Relaxed structures: Al0.625Ga0.375N/GaN on Al0.625Ga0.375N(0001)

Each layer is strained to the substrate's lattice, and an alloy is one quasirandom cell.

A superlattice of the two layers (Al16Ga32N48), relaxed in r2SCAN:
96
Lattice="6.264 0 0 -3.132 5.4248 0 0 0 30.8414" pbc="T T T"
N 1.566 0.905 0.66
N 4.698 0.905 0.66
N 0 3.614 0.669
N 3.132 3.614 0.669
Al 0 1.801 1.248
Al 3.132 1.801 1.248
Al -1.566 4.525 1.243
Al 1.566 4.525 1.243
N 0 1.765 3.141
N 3.132 1.765 3.141
N -1.566 4.565 3.126
N 1.566 4.565 3.126
Al 1.566 0.909 3.768
Al 4.698 0.909 3.768
Ga 0 3.615 3.762
Ga 3.132 3.615 3.762
N 1.566 0.945 5.672
N 4.698 0.945 5.672
N 0 3.583 5.702
N 3.132 3.583 5.702
Al 0 1.806 6.301
Al 3.132 1.806 6.301
Ga -1.566 4.529 6.328
Ga 1.566 4.529 6.328
N 0 1.849 8.193
N 3.132 1.849 8.193
N -1.566 4.486 8.282
N 1.566 4.486 8.282
Ga 1.566 0.917 8.866
Ga 4.698 0.917 8.866
Al 0 3.611 8.866
Al 3.132 3.611 8.866
N 1.566 0.911 10.814
N 4.698 0.911 10.814
N 0 3.609 10.764
N 3.132 3.609 10.764
Al 0 1.813 11.391
Al 3.132 1.813 11.391
Al -1.566 4.516 11.361
Al 1.566 4.516 11.361
N -1.566 4.559 13.246
N 1.566 4.559 13.246
N 0 1.771 13.278
N 3.132 1.771 13.278
Al 1.566 0.904 13.884
Al 4.698 0.904 13.884
Ga 0 3.619 13.901
Ga 3.132 3.619 13.901
N 1.566 0.903 15.78
N 4.698 0.903 15.78
N 0 3.617 15.842
N 3.132 3.617 15.842
Ga 0 1.798 16.469
Ga 3.132 1.798 16.469
Ga -1.566 4.531 16.483
Ga 1.566 4.531 16.483
N 0 1.804 18.426
N 3.132 1.804 18.426
N -1.566 4.523 18.434
N 1.566 4.523 18.434
Ga 1.566 0.905 19.094
Ga 4.698 0.905 19.094
Ga 0 3.614 19.087
Ga 3.132 3.614 19.087
N 1.566 0.903 21.047
N 4.698 0.903 21.047
N 0 3.614 21.042
N 3.132 3.614 21.042
Ga 0 1.807 21.706
Ga 3.132 1.807 21.706
Ga -1.566 4.518 21.702
Ga 1.566 4.518 21.702
N 0 1.806 23.658
N 3.132 1.806 23.658
N -1.566 4.518 23.655
N 1.566 4.518 23.655
Ga 1.566 0.901 24.315
Ga 4.698 0.901 24.315
Ga 0 3.615 24.314
Ga 3.132 3.615 24.314
N 1.566 0.901 26.269
N 4.698 0.901 26.269
N 0 3.615 26.267
N 3.132 3.615 26.267
Ga 0 1.807 26.927
Ga 3.132 1.807 26.927
Ga -1.566 4.517 26.928
Ga 1.566 4.517 26.928
N 0 1.807 28.881
N 3.132 1.807 28.881
N -1.566 4.518 28.883
N 1.566 4.518 28.883
Ga 1.566 0.903 29.541
Ga 4.698 0.903 29.541
Ga 0 3.614 29.549
Ga 3.132 3.614 29.549

A superlattice of the two layers (Al14Ga34N48), relaxed in r2SCAN:
96
Lattice="6.264 0 0 -3.132 5.4248 0 0 0 30.8414" pbc="T T T"
N 0 1.768 0.646
N 3.132 1.768 0.646
N -1.566 4.568 0.628
N 1.566 4.568 0.628
Ga 0 3.618 1.249
Ga 3.132 3.618 1.249
Al 1.566 0.912 1.258
Al 4.698 0.912 1.258
N 1.566 0.947 3.158
N 4.698 0.947 3.158
N 0 3.585 3.187
N 3.132 3.585 3.187
Al 0 1.808 3.783
Al 3.132 1.808 3.783
Ga -1.566 4.531 3.81
Ga 1.566 4.531 3.81
N 0 1.852 5.671
N 3.132 1.852 5.671
N -1.566 4.489 5.761
N 1.566 4.489 5.761
Ga 1.566 0.92 6.34
Ga 4.698 0.92 6.34
Al 0 3.614 6.343
Al 3.132 3.614 6.343
N 0 3.612 8.238
N 3.132 3.612 8.238
N 1.566 0.913 8.284
N 4.698 0.913 8.284
Al -1.566 4.52 8.834
Al 1.566 4.52 8.834
Al 0 1.812 8.858
Al 3.132 1.812 8.858
N 0 1.77 10.741
N 3.132 1.77 10.741
N -1.566 4.562 10.718
N 1.566 4.562 10.718
Al 1.566 0.91 11.356
Al 4.698 0.91 11.356
Ga 0 3.617 11.36
Ga 3.132 3.617 11.36
N 1.566 0.945 13.255
N 4.698 0.945 13.255
N 0 3.579 13.297
N 3.132 3.579 13.297
Al 0 1.799 13.887
Al 3.132 1.799 13.887
Ga -1.566 4.531 13.909
Ga 1.566 4.531 13.909
N 0 1.801 15.781
N 3.132 1.801 15.781
N -1.566 4.52 15.849
N 1.566 4.52 15.849
Ga 1.566 0.91 16.477
Ga 4.698 0.91 16.477
Ga 0 3.602 16.481
Ga 3.132 3.602 16.481
N 1.566 0.903 18.428
N 4.698 0.903 18.428
N 0 3.608 18.431
N 3.132 3.608 18.431
Ga 0 1.803 19.093
Ga 3.132 1.803 19.094
Ga -1.566 4.516 19.084
Ga 1.566 4.516 19.084
N 0 1.803 21.042
N 3.132 1.803 21.042
N -1.566 4.516 21.036
N 1.566 4.516 21.036
Ga 1.566 0.898 21.699
Ga 4.698 0.898 21.699
Ga 0 3.613 21.695
Ga 3.132 3.613 21.695
N 1.566 0.899 23.649
N 4.698 0.899 23.649
N 0 3.613 23.646
N 3.132 3.613 23.646
Ga 0 1.805 24.304
Ga 3.132 1.805 24.304
Ga -1.566 4.516 24.306
Ga 1.566 4.516 24.306
N 0 1.807 26.254
N 3.132 1.807 26.254
N -1.566 4.517 26.258
N 1.566 4.517 26.258
Ga 1.566 0.903 26.912
Ga 4.698 0.903 26.912
Ga 0 3.612 26.918
Ga 3.132 3.612 26.918
N 1.566 0.907 28.859
N 4.698 0.907 28.859
N 0 3.613 28.872
N 3.132 3.613 28.872
Ga 0 1.802 29.53
Ga 3.132 1.802 29.53
Ga -1.566 4.526 29.52
Ga 1.566 4.526 29.52
